Relaxed structures from a DFT study of an N dangling bond (backed by two Si) near the interface of Si3N4 on the polar faces of GaN

They can include metastable forms and reference structures, such as a clean host or a free molecule. Learned potentials proposed many of the starting structures, and made any amorphous part.

A periodic cell (Ga150H41N292Si100, charge -1), relaxed in HSE06:
583
Lattice="11.0371 11.4701 0 -11.9201 11.4701 0 -0.2932 -0.2245 23.9293" pbc="T T T"
H -4.218 10.297 0.025
H 7.237 10.307 0.024
N 9.719 12.703 0.446
N 0.026 6.633 0.537
N -1.758 12.705 0.454
N -0.413 18.101 0.54
N -2.297 4.405 0.686
N -2.739 15.878 0.689
N 0.76 3.571 0.83
N 2.165 8.861 0.836
N -0.939 9.641 0.787
N -7.177 11.091 0.775
N 4.304 11.09 0.776
N -4.925 13.438 0.822
N 6.553 13.439 0.825
N -8.083 14.187 0.835
N 3.4 14.187 0.84
N 0.322 15.04 0.839
N -5.789 16.453 0.761
N 5.687 16.455 0.76
N 1.723 20.33 0.838
N -1.384 21.108 0.791
N 3.055 5.78 0.889
N -3.175 7.361 0.93
N -6.214 8.082 0.901
N 5.264 8.081 0.9
N -10.236 11.905 0.864
N 1.246 11.908 0.881
N 2.614 17.249 0.892
N -3.616 18.83 0.929
N -4.06 10.405 1.014
N 7.416 10.405 1.011
Ga -3.175 13.967 1.247
Ga -1.345 7.845 1.343
Ga -2.245 10.977 1.316
Ga 9.229 10.975 1.316
Ga 8.299 13.973 1.251
Ga -1.786 19.31 1.349
Ga 0.401 1.687 1.356
Ga -0.528 4.882 1.409
Ga 4.754 6.263 1.414
Ga 1.776 7.034 1.359
Ga 0.84 10.185 1.392
Ga -5.391 11.741 1.445
Ga 6.083 11.742 1.446
Ga -0.041 13.155 1.362
Ga -6.23 14.646 1.406
Ga 5.248 14.648 1.407
Ga -0.969 16.345 1.413
Ga 4.313 17.734 1.416
Ga 1.336 18.502 1.366
Ga 0.397 21.655 1.394
Ga 2.579 4.085 1.462
Ga -3.634 5.565 1.452
Ga -7.562 9.341 1.492
Ga 3.915 9.342 1.491
Ga -8.544 12.375 1.45
Ga 2.939 12.374 1.454
Ga 2.14 15.552 1.465
Ga -4.075 17.033 1.456
Ga -4.478 8.618 1.562
Ga 6.998 8.617 1.561
N 0.353 1.745 3.337
N -0.512 4.835 3.334
N -1.374 7.849 3.311
N -2.259 10.939 3.302
N 9.219 10.94 3.299
N -0.089 13.216 3.344
N -3.123 13.977 3.273
N 8.356 13.977 3.273
N -0.954 16.305 3.338
N -1.815 19.318 3.314
N 2.568 4.002 3.407
N -3.604 5.552 3.377
N 4.816 6.319 3.387
N 1.689 7.092 3.351
N -7.571 9.366 3.413
N 3.909 9.365 3.413
N 0.813 10.123 3.369
N -5.388 11.666 3.402
N 6.091 11.666 3.403
N -8.445 12.42 3.404
N 3.037 12.42 3.409
N -6.268 14.734 3.37
N 5.212 14.735 3.371
N 2.127 15.472 3.411
N -4.046 17.021 3.38
N 4.374 17.79 3.388
N 1.247 18.562 3.355
N 0.371 21.594 3.367
N -4.477 8.615 3.468
N 7.002 8.614 3.466
Ga 0.8 3.513 3.995
Ga -2.268 4.271 3.978
Ga 3.022 5.808 3.974
Ga -0.054 6.604 4.013
Ga -3.127 7.336 4.014
Ga 2.121 8.862 4.021
Ga -0.949 9.648 3.977
Ga -4.022 10.43 4.007
Ga 7.455 10.429 4.007
Ga -10.239 11.925 3.981
Ga 1.241 11.924 3.981
Ga -1.83 12.709 3.993
Ga 9.649 12.709 3.991
Ga -4.908 13.468 3.952
Ga 6.57 13.468 3.952
Ga -8.02 14.206 4.026
Ga 3.46 14.206 4.029
Ga 0.36 14.982 3.998
Ga -2.71 15.739 3.98
Ga -5.818 16.501 4.02
Ga 5.661 16.502 4.019
Ga 2.582 17.278 3.977
Ga -0.496 18.072 4.017
Ga -3.57 18.805 4.017
Ga 1.679 20.333 4.022
Ga -1.392 21.118 3.976
Ga -6.25 8.085 4.058
Ga 5.228 8.085 4.057
Ga -7.135 11.159 4.055
Ga 4.344 11.158 4.057
N -2.264 4.276 5.932
N 3.021 5.805 5.944
N -0.952 9.647 5.938
N -4.914 13.457 5.929
N 6.566 13.457 5.929
N -2.706 15.745 5.934
N 2.58 17.275 5.946
N -1.393 21.117 5.937
N -1.386 1.223 5.956
N 0.808 3.511 5.952
N -5.363 5.033 5.962
N -0.067 6.583 5.962
N -3.136 7.344 5.958
N -6.253 8.096 5.993
N 5.227 8.095 5.993
N -9.349 8.875 5.971
N 2.13 8.874 5.971
N -4.025 10.414 5.961
N 7.454 10.413 5.96
N -7.136 11.159 6
N 4.343 11.158 6.002
N -10.233 11.928 5.958
N 1.246 11.927 5.96
N -1.828 12.693 5.959
N -8.019 14.213 5.978
N 3.46 14.213 5.98
N 0.366 14.981 5.956
N -5.805 16.502 5.963
N -0.509 18.052 5.964
N -3.578 18.813 5.959
Ga 0.379 1.732 6.62
Ga -2.717 2.493 6.582
Ga 2.576 4.024 6.597
Ga -0.5 4.789 6.589
Ga -3.595 5.553 6.563
Ga 4.782 6.299 6.598
Ga 1.712 7.084 6.592
Ga -1.376 7.877 6.601
Ga -4.475 8.625 6.577
Ga 7.003 8.624 6.577
Ga -7.585 9.371 6.612
Ga 3.894 9.37 6.613
Ga -10.671 10.151 6.617
Ga 0.808 10.151 6.618
Ga -2.263 10.91 6.612
Ga 9.215 10.911 6.61
Ga -5.36 11.679 6.598
Ga 6.118 11.679 6.598
Ga -8.475 12.435 6.62
Ga 3.004 12.434 6.621
Ga -0.062 13.201 6.622
Ga -3.158 13.962 6.585
Ga -6.247 14.713 6.59
Ga 5.232 14.713 6.59
Ga 2.135 15.494 6.598
Ga -0.942 16.258 6.591
Ga -4.036 17.022 6.564
Ga 4.341 17.769 6.598
Ga 1.27 18.554 6.593
Ga -1.818 19.347 6.602
N -2.72 2.496 8.536
N -0.487 4.79 8.541
N -3.599 5.564 8.5
N -6.691 6.287 8.545
N 4.788 6.287 8.546
N 1.717 7.087 8.535
N -4.483 8.626 8.521
N 6.997 8.626 8.522
N -3.162 13.966 8.539
N -6.254 14.706 8.543
N 5.225 14.706 8.542
N -0.929 16.259 8.544
N -4.041 17.033 8.502
N 1.274 18.557 8.535
N 0.388 1.728 8.593
N 2.577 4.019 8.556
N -1.371 7.903 8.551
N -7.588 9.356 8.552
N 3.892 9.355 8.553
N -10.664 10.146 8.589
N 0.815 10.145 8.59
N -2.265 10.907 8.573
N 9.214 10.908 8.571
N -5.372 11.664 8.561
N 6.107 11.664 8.561
N -8.474 12.435 8.576
N 3.004 12.434 8.577
N -0.054 13.196 8.595
N 2.135 15.488 8.557
N -1.812 19.373 8.552
Ga -2.273 4.3 9.127
Ga -0.054 6.6 9.139
Ga -3.145 7.353 9.121
Ga -6.246 8.08 9.14
Ga 5.234 8.08 9.142
Ga -2.716 15.768 9.13
Ga -0.496 18.069 9.14
Ga -3.586 18.822 9.122
Ga -1.393 1.227 9.192
Ga 0.834 3.514 9.239
Ga -5.351 5.015 9.156
Ga 3.013 5.799 9.2
Ga -9.346 8.858 9.221
Ga 2.133 8.858 9.224
Ga -4.036 10.396 9.191
Ga 7.443 10.396 9.19
Ga -7.16 11.14 9.178
Ga 4.319 11.139 9.178
Ga -1.835 12.696 9.195
Ga -4.928 13.448 9.189
Ga 6.551 13.449 9.187
Ga -8.024 14.22 9.216
Ga 3.455 14.219 9.215
Ga 0.392 14.982 9.24
Ga -5.793 16.485 9.159
Ga 2.571 17.268 9.2
Ga -0.933 9.677 9.287
Ga -10.215 11.911 9.278
Ga 1.264 11.909 9.281
Ga -1.375 21.148 9.285
N -2.278 4.337 11.05
N -3.136 7.373 11.034
N -3.575 18.841 11.036
N -1.415 1.241 11.132
N -5.337 4.979 11.107
N 3.006 5.801 11.146
N -0.059 6.632 11.058
N -6.235 8.041 11.076
N 5.248 8.041 11.077
N -7.198 11.087 11.114
N 4.282 11.087 11.114
N -1.858 12.708 11.135
N -2.72 15.805 11.054
N -5.777 16.449 11.109
N 2.563 17.27 11.145
N -0.501 18.1 11.059
N 0.83 3.527 11.234
N -9.335 8.83 11.178
N 2.146 8.83 11.18
N -4.05 10.391 11.162
N 7.43 10.391 11.16
N -4.927 13.429 11.156
N 6.553 13.43 11.154
N -8.024 14.224 11.17
N 3.455 14.223 11.169
N 0.388 14.994 11.235
N -0.924 9.738 11.32
N -10.205 11.892 11.255
N 1.275 11.89 11.258
N -1.368 21.208 11.318
Ga -2.703 2.562 11.697
Ga -0.517 4.866 11.654
Ga -3.606 5.618 11.715
Ga -6.681 6.245 11.707
Ga 4.799 6.246 11.709
Ga -1.39 7.892 11.735
Ga -4.482 8.58 11.705
Ga 7.001 8.581 11.705
Ga -7.549 9.276 11.749
Ga -5.444 11.625 11.721
Ga 6.036 11.626 11.719
Ga -3.145 14.029 11.701
Ga -0.958 16.332 11.656
Ga -4.047 17.087 11.72
Ga -1.829 19.361 11.735
Ga 0.354 1.711 11.843
Ga 1.674 7.05 11.822
Ga 3.933 9.275 11.752
Ga -0.087 13.177 11.846
Ga -6.254 14.682 11.777
Ga 5.225 14.683 11.776
Ga 1.233 18.518 11.818
Ga 2.606 4.051 11.926
Ga -2.35 10.996 11.871
Ga 9.128 11 11.866
Ga -8.434 12.428 11.859
Ga 3.046 12.427 11.86
Ga 2.164 15.518 11.924
Ga -10.551 10.102 12.008
Ga 0.931 10.1 12.019
H 0.217 1.518 13.386
H -8.2 12.572 13.44
H 3.283 12.572 13.44
H -0.224 12.982 13.388
N -2.525 2.948 13.547
N -0.681 5.195 13.585
N -3.395 5.762 13.627
N -6.466 6.086 13.602
N 5.021 6.087 13.602
N -1.492 7.806 13.628
N -4.503 8.263 13.59
N 6.988 8.264 13.591
N -5.808 11.483 13.555
N 5.676 11.486 13.553
N -2.969 14.411 13.552
N -1.118 16.658 13.588
N -3.83 17.232 13.635
N -1.924 19.274 13.63
N 1.395 7.127 13.741
N -7.426 8.67 13.74
N 4.061 8.669 13.739
N 0.955 18.596 13.739
N 2.951 4.276 13.802
N 2.507 15.74 13.8
N -2.888 11.458 13.944
N 8.595 11.469 13.934
N -6.341 14.592 13.874
N 5.138 14.594 13.872
H -0.015 4.533 14.01
N -9.918 9.81 13.96
N 1.566 9.806 13.967
H -0.454 15.993 14.013
Si -2.319 4.568 14.079
H -7.217 9.601 14.127
H 4.266 9.6 14.13
H -5.372 14.848 14.091
H 6.106 14.853 14.089
Si -2.758 16.031 14.083
Si -3.086 7.403 14.151
Si -5.99 7.596 14.194
Si 5.5 7.597 14.194
Si -3.518 18.874 14.154
Si -0.224 6.833 14.27
Si -0.661 18.295 14.268
Si -7.367 16.109 14.363
Si 4.109 16.106 14.363
H 0.462 2.656 14.469
Si 2.385 8.329 14.488
H -2.15 10.964 14.498
H 9.332 10.976 14.486
H 0.023 14.106 14.475
Si 1.936 19.803 14.483
Si -4.514 11.174 14.627
Si 6.972 11.182 14.623
Si -6.3 12.805 14.596
Si 5.18 12.807 14.595
Si -3.068 13.177 14.72
Si 8.411 13.188 14.714
N 0.56 3.402 15.158
N 0.118 14.861 15.156
Si 2.179 3.917 15.279
Si -10.58 10.595 15.257
Si 0.897 10.578 15.274
N -4.649 12.839 15.292
N 6.834 12.845 15.287
Si 1.738 15.372 15.274
N -10.391 12.271 15.511
N 1.085 12.257 15.517
N -2.267 4.321 15.744
N -0.799 10.628 15.693
N -2.703 15.781 15.747
N -1.244 22.119 15.678
N -8.552 14.213 15.849
N 2.93 14.204 15.844
N -1.363 1.839 15.906
N -5.797 7.641 15.901
N 5.707 7.642 15.9
N -3.028 7.834 15.852
N -4.895 10.164 15.923
N 6.607 10.174 15.925
N -7.257 11.937 15.905
N 4.231 11.94 15.902
N -1.805 13.294 15.91
N -3.447 19.318 15.858
N -0.399 6.783 16.013
N -0.831 18.244 16.015
N -7.218 16.298 16.09
N 4.258 16.294 16.091
Si -0.855 3.464 16.177
N -8.68 8.037 16.17
N 2.82 8.028 16.167
Si -1.294 14.915 16.178
Si -0.091 0.804 16.285
Si -0.538 12.248 16.305
Si 2.584 12.642 16.28
Si -8.893 12.651 16.282
H -2.43 5.107 16.358
N 1.948 5.259 16.411
Si -4.449 8.576 16.439
Si 7.045 8.585 16.439
H -2.865 16.564 16.365
N 1.507 16.717 16.403
Si -1.687 7.585 16.901
Si -7.108 7.922 16.901
Si 4.39 7.926 16.895
N -10.193 10.023 16.894
N 1.293 9.997 16.904
Si -6.205 10.859 16.921
Si 5.287 10.868 16.916
Si -2.112 19.042 16.902
Si -7.388 14.81 16.988
Si 4.091 14.802 16.986
H -5.507 13.518 17.07
H 5.985 13.528 17.08
Si 3.447 5.398 17.207
Si 0.489 5.766 17.163
Si 3 16.853 17.209
Si 0.05 17.207 17.159
Si -0.359 10.171 17.33
Si -0.807 21.665 17.299
N -7.241 9.573 17.519
N 4.265 9.577 17.497
N -0.404 4.218 17.615
Si -8.971 9.159 17.598
Si 2.532 9.155 17.613
N -0.847 15.671 17.618
N -6.235 13.821 17.721
N 5.25 13.825 17.723
H -4.666 6.032 17.836
H -5.1 17.503 17.844
N -1.227 8.906 17.924
N -9.329 12.831 17.927
N 2.152 12.82 17.922
N -1.617 20.378 17.935
N -0.14 0.312 18.003
N -0.573 11.77 18.011
N -2.08 6.42 18.087
N 4.088 6.693 18.097
N -4.414 8.761 18.149
N -2.515 17.89 18.092
N 3.617 18.162 18.101
N 3.499 4.005 18.205
N 7.089 8.765 18.152
N -5.083 11.58 18.171
N 6.403 11.592 18.176
N 3.056 15.463 18.205
H -9.868 12.088 18.342
H 1.598 12.083 18.331
N 0.594 6.772 18.588
H -3.117 13.566 18.638
N 0.163 18.208 18.588
H 8.28 13.627 18.742
Si -3.549 5.988 18.796
Si -3.983 17.445 18.801
Si -4.103 10.355 18.876
Si 7.365 10.361 18.88
Si -9.248 14.205 18.943
Si 2.249 14.18 18.95
N -1.817 2.215 19.118
Si -1.41 3.9 19.053
N -2.235 13.646 19.134
Si -1.845 15.328 19.064
Si -6.014 12.738 19.15
Si 5.442 12.748 19.163
N -3.117 4.426 19.346
N -9.375 8.843 19.331
N 2.223 8.832 19.329
N -3.553 15.88 19.345
Si -1.113 0.685 19.418
Si -0.919 6.537 19.382
Si -1.348 17.967 19.378
N -2.515 10.665 19.495
N 8.981 10.672 19.492
Si -1.518 12.104 19.465
Si -1.813 20.762 19.636
Si -4.984 8.119 19.713
Si 6.509 8.119 19.719
Si -1.328 9.31 19.669
Si 4.273 6.28 19.821
Si 3.835 17.742 19.825
Si 1.602 7.302 19.934
Si 1.162 18.73 19.936
N 1.299 3.038 19.968
N -6.946 11.402 19.952
N 4.549 11.384 19.956
N 0.898 14.495 19.992
N -0.543 4.992 20.073
N 3.435 13.728 20.085
N -8.112 13.765 20.128
N -0.978 16.433 20.079
N -4.002 6.845 20.244
N -6.492 16.369 20.18
N 4.985 16.365 20.181
N -4.414 18.32 20.246
N 2.556 5.873 20.258
N -1.615 7.772 20.327
N -6.592 7.922 20.268
N 4.908 7.914 20.278
N -4.848 9.748 20.313
N 6.647 9.745 20.316
N 2.126 17.33 20.273
N -2.019 19.236 20.316
Si -4.363 4.048 20.441
N 0.017 9.838 20.439
N -5.526 13.942 20.364
N 5.979 13.946 20.373
Si -4.805 15.503 20.438
Si 1.653 10.075 20.543
N -9.784 11.79 20.501
N 1.714 11.807 20.493
Si 1.129 4.678 20.605
Si -9.762 10.063 20.572
Si 0.699 16.116 20.618
N -0.47 21.358 20.586
Si -6.695 9.738 20.798
Si 4.764 9.726 20.8
Si -8.15 12.201 20.798
Si 3.339 12.174 20.803
Si -7.023 14.832 20.756
Si 4.47 14.82 20.76
Si 1.131 1.607 21.049
N -0.486 0.934 21.138
Si 0.689 13.041 21.069
H -0.826 22.174 21.097
N -0.926 12.423 21.154
Si -2.807 7.364 21.467
N 0.687 7.371 21.55
H 0.159 8.247 21.469
Si -3.225 18.835 21.467
N 0.255 18.828 21.549
H -0.292 19.686 21.498
N -8.343 9.887 21.665
N 3.132 9.902 21.661
Si -4.218 10.08 21.911
Si 7.257 10.08 21.914
N -4.119 4.304 22.18
N -3.541 11.729 22.168
N 7.932 11.739 22.153
N -4.553 15.763 22.177
N 0.771 4.835 22.319
N -3.327 8.708 22.341
N 8.201 8.732 22.323
N 0.339 16.295 22.327
N -1.942 6.02 22.365
N -5.953 10.148 22.398
N 5.529 10.133 22.402
N -7.4 15.099 22.416
N 4.071 15.097 22.412
N -2.373 17.489 22.361
Si -1.672 1.254 22.501
N 1.674 2.304 22.537
N -1.36 3.03 22.526
H -4.337 12.272 22.515
H 7.124 12.289 22.462
N -7.852 12.406 22.475
N 3.644 12.409 22.478
Si -2.092 12.708 22.49
N -1.797 14.499 22.541
H -6.001 6.116 22.564
H 5.495 6.115 22.563
Si -0.175 6.243 22.629
N 1.237 13.763 22.552
Si -0.608 17.697 22.64
Si -2.512 4.396 22.838
Si -2.946 15.856 22.84
Si 4.045 10.818 22.947
Si -6.13 16.187 22.936
Si 5.339 16.189 22.935
Si 0.377 3.358 23.035
Si -7.427 10.826 22.951
Si -8.495 13.876 23.042
Si 2.984 13.867 23.046
Si -0.061 14.815 23.043
H 1.923 8.645 23.744
H -1.281 9.413 23.696
H 1.485 20.107 23.748
H -1.747 20.866 23.701
H -6.462 7.912 23.813
H 5.012 7.915 23.812
H -3.958 18.766 23.849
H -3.522 7.31 23.85
